Relaxed structures: Pm-3m AuZn(110) on Cmcm LaRh(010)

6 cells of AuZn(110) on 5 of LaRh(010), with [1-10] along [201]; the film is strained by +0.9% and −3.7% in the plane and +2.3% along its normal. The learned potential PET-MAD placed the film on the substrate, for up to three pairs of terminations. DFT then relaxed up to 6 Å on each side of the interface, with the rest of the substrate held and the rest of the film rigid, and the same atoms of each slab alone.

The interface (36 Au, 20 La, 20 Rh and 36 Zn atoms), relaxed in r2SCAN+rVV10:
112
Lattice="-7.9319 4.0978 0 -3.966 -8.1957 0 0 0 35.84" pbc="T T F"
La -5.954 -7.168 6.594
La -9.92 -3.07 6.594
La -5.954 -3.07 6.594
La -1.988 -3.07 6.594
La -5.954 1.028 6.594
Rh -7.944 -5.124 7.167
Rh -3.978 -5.124 7.167
Rh -7.944 -1.026 7.167
Rh -3.978 -1.026 7.167
Rh -7.944 3.072 7.167
Rh -3.966 -7.171 9.173
Rh -7.932 -3.073 9.173
Rh -3.966 -3.073 9.173
Rh -7.932 1.025 9.173
Rh -3.966 1.025 9.173
La -5.954 -5.119 9.696
La -9.92 -1.022 9.696
La -5.954 -1.021 9.696
La -1.988 -1.022 9.696
La -5.954 3.076 9.696
La -3.923 -7.144 12.153
La -7.883 -3.125 12.21
La -7.878 1.034 12.203
La -4.065 -3.069 12.252
La -4.091 1.03 12.256
Rh -9.878 -1.04 12.64
Rh -5.983 2.973 12.837
Rh -6.003 -1.134 12.952
Rh -5.976 -5.384 13.051
Rh -2.001 -0.339 13.14
Rh -2.081 -2.812 14.129
Rh -9.897 -2.994 14.63
Rh -5.921 -3.147 15.179
Rh -6.036 1.032 15.185
La -3.98 -5.207 15.283
La -7.948 -5.06 15.322
La -8.023 -0.971 15.296
La -7.951 3.096 15.35
La -4.074 -1.031 15.357
Rh -2.162 1.075 15.588
Au -2.155 -3.111 16.894
Zn -9.949 -3.173 17.242
Zn -4.723 -3.103 17.674
Au -5.673 2.454 17.735
Au -7.292 -3.028 17.757
Au -6.09 -0.33 17.776
Zn -3.569 0.758 17.847
Zn -5.98 -5.445 17.883
Au -0.859 0.332 18.033
Zn -8.664 -0.759 18.338
Zn -8.121 1.846 18.255
Au -3.332 -5.309 18.359
Au -3.982 -1.34 19.398
Zn -8.082 -4.666 19.683
Zn -6.594 -1.745 20.11
Au -5.418 -4.151 20.217
Zn -2.76 -3.535 20.161
Au -9.303 -2.375 20.247
Zn -1.537 -1.092 20.233
Zn -5.403 0.898 20.166
Au -6.772 3.296 20.223
Au -2.795 1.324 20.32
Zn -4.096 -6.661 20.363
Au -8.028 0.553 20.5
Au -7.361 -3.237 22.325
Zn -3.494 -0.214 22.349
Au -3.43 -5.121 22.425
Zn -4.731 -2.72 22.351
Au -4.689 2.295 22.418
Zn -6.036 -5.534 22.489
Zn -10.063 -3.531 22.482
Au -2.07 -2.497 22.507
Zn -8.726 -0.91 22.507
Au -6.096 -0.424 22.477
Au -0.863 0.256 22.518
Zn -7.333 2.034 22.526
Zn -4.184 -6.527 24.694
Zn -8.15 -4.478 24.694
Au -5.506 -4.136 24.694
Zn -2.862 -3.795 24.694
Au -9.472 -2.087 24.694
Zn -6.828 -1.746 24.694
Au -4.184 -1.404 24.694
Zn -1.54 -1.063 24.694
Au -8.15 0.645 24.694
Zn -5.506 0.986 24.694
Au -2.862 1.328 24.694
Au -6.828 3.377 24.694
Au -3.523 -5.16 26.927
Au -7.489 -3.111 26.927
Au -2.201 -2.428 26.927
Au -6.167 -0.379 26.927
Au -0.879 0.304 26.927
Au -4.845 2.353 26.927
Zn -6.167 -5.503 26.967
Zn -10.133 -3.454 26.967
Zn -4.845 -2.771 26.967
Zn -8.811 -0.722 26.967
Zn -3.523 -0.039 26.967
Zn -7.489 2.01 26.967
Au -5.506 -4.139 29.214
Au -9.472 -2.09 29.214
Au -4.184 -1.407 29.214
Au -8.15 0.642 29.214
Au -2.862 1.325 29.214
Au -6.828 3.374 29.214
Zn -4.184 -6.529 29.294
Zn -8.15 -4.48 29.294
Zn -2.862 -3.797 29.294
Zn -6.828 -1.748 29.294
Zn -1.54 -1.066 29.294
Zn -5.506 0.983 29.294

The strained slab of Pm-3m AuZn(110) alone (36 Au and 36 Zn atoms), relaxed in r2SCAN+rVV10:
72
Lattice="-7.9319 4.0978 0 -3.966 -8.1957 0 0 0 25.6" pbc="T T F"
Zn -6.218 -5.502 7.11
Au -3.573 -5.164 7.146
Zn -10.183 -3.461 7.11
Au -7.538 -3.114 7.146
Zn -4.894 -2.768 7.111
Au -2.251 -2.434 7.145
Zn -8.86 -0.725 7.111
Au -6.217 -0.379 7.143
Zn -3.573 -0.046 7.111
Au -0.929 0.305 7.143
Zn -7.539 2.016 7.11
Au -4.896 2.347 7.143
Zn -4.234 -6.529 9.366
Zn -8.2 -4.482 9.364
Zn -2.911 -3.799 9.366
Zn -6.877 -1.745 9.364
Zn -1.589 -1.063 9.361
Zn -5.555 0.983 9.366
Au -5.556 -4.137 9.468
Au -9.521 -2.092 9.467
Au -4.232 -1.408 9.475
Au -8.2 0.645 9.466
Au -2.911 1.325 9.467
Au -6.877 3.374 9.477
Zn -6.215 -5.505 11.703
Au -3.571 -5.164 11.667
Zn -10.18 -3.454 11.706
Au -7.537 -3.114 11.665
Zn -4.893 -2.775 11.706
Au -2.249 -2.43 11.665
Zn -8.859 -0.723 11.702
Au -6.214 -0.384 11.667
Zn -3.571 -0.039 11.706
Au -0.927 0.299 11.666
Zn -7.537 2.004 11.706
Au -4.893 2.35 11.667
Zn -4.23 -6.53 13.928
Zn -8.196 -4.481 13.928
Au -5.552 -4.139 13.928
Zn -2.908 -3.798 13.928
Au -9.518 -2.09 13.928
Zn -6.874 -1.749 13.928
Au -4.23 -1.407 13.928
Zn -1.586 -1.066 13.928
Au -8.196 0.641 13.928
Zn -5.552 0.983 13.928
Au -2.908 1.325 13.928
Au -6.874 3.373 13.928
Zn -6.213 -5.506 16.201
Au -3.569 -5.163 16.161
Zn -10.179 -3.457 16.201
Au -7.535 -3.114 16.161
Zn -4.891 -2.774 16.201
Au -2.248 -2.431 16.161
Zn -8.857 -0.725 16.201
Au -6.213 -0.382 16.161
Zn -3.569 -0.042 16.201
Au -0.926 0.301 16.161
Zn -7.535 2.007 16.201
Au -4.891 2.349 16.161
Au -5.552 -4.142 18.448
Au -9.518 -2.093 18.448
Au -4.23 -1.41 18.448
Au -8.196 0.639 18.448
Au -2.908 1.322 18.448
Au -6.874 3.371 18.448
Zn -4.231 -6.533 18.528
Zn -8.197 -4.484 18.528
Zn -2.909 -3.801 18.528
Zn -6.875 -1.752 18.528
Zn -1.587 -1.069 18.528
Zn -5.553 0.98 18.528
